Relaxed surfaces of Sr2ZnAl (R3m)

Miller indices refer to the conventional cell with roughly a = 4.5 Å, c = 24.1 Å. A slab's termination, or an adsorbate's site, needn't be the most stable one. Unless it was free, the lattice is the bulk crystal's, which may come from another functional.

A (0001) slab with H added as an adsorbate (Al3HSr6Zn3), relaxed in RPBE with the first 9 atoms held:
13
Lattice="0 7.7682 0 -6.7275 3.8841 0 0 0 19.8502" pbc="T T F"
Sr 0 0 6.524
Sr -2.242 3.884 6.524
Sr -4.485 7.768 6.524
Zn -2.242 1.295 8.671
Al -4.485 2.589 8.682
Al 0 2.589 8.682
Zn -4.485 5.179 8.671
Zn 0 5.179 8.671
Al -2.242 6.474 8.682
Sr -0.16 0.093 10.921
Sr -2.242 3.696 10.924
Sr -4.322 7.862 10.924
H -2.244 1.295 11.902

A (0001) slab with H added as an adsorbate (Al3HSr6Zn3), relaxed in RPBE with the first 9 atoms held:
13
Lattice="0 7.7682 0 -6.7275 3.8841 0 0 0 19.8502" pbc="T T F"
Sr 0 0 6.518
Sr -2.242 3.884 6.518
Sr -4.485 7.768 6.518
Zn -2.242 1.295 8.679
Al -4.485 2.589 8.668
Al 0 2.589 8.668
Zn -4.485 5.179 8.679
Zn 0 5.179 8.679
Al -2.242 6.474 8.668
Sr 0 0.191 10.927
Sr -2.077 3.789 10.927
Sr -4.65 7.673 10.927
H 0 2.589 11.984
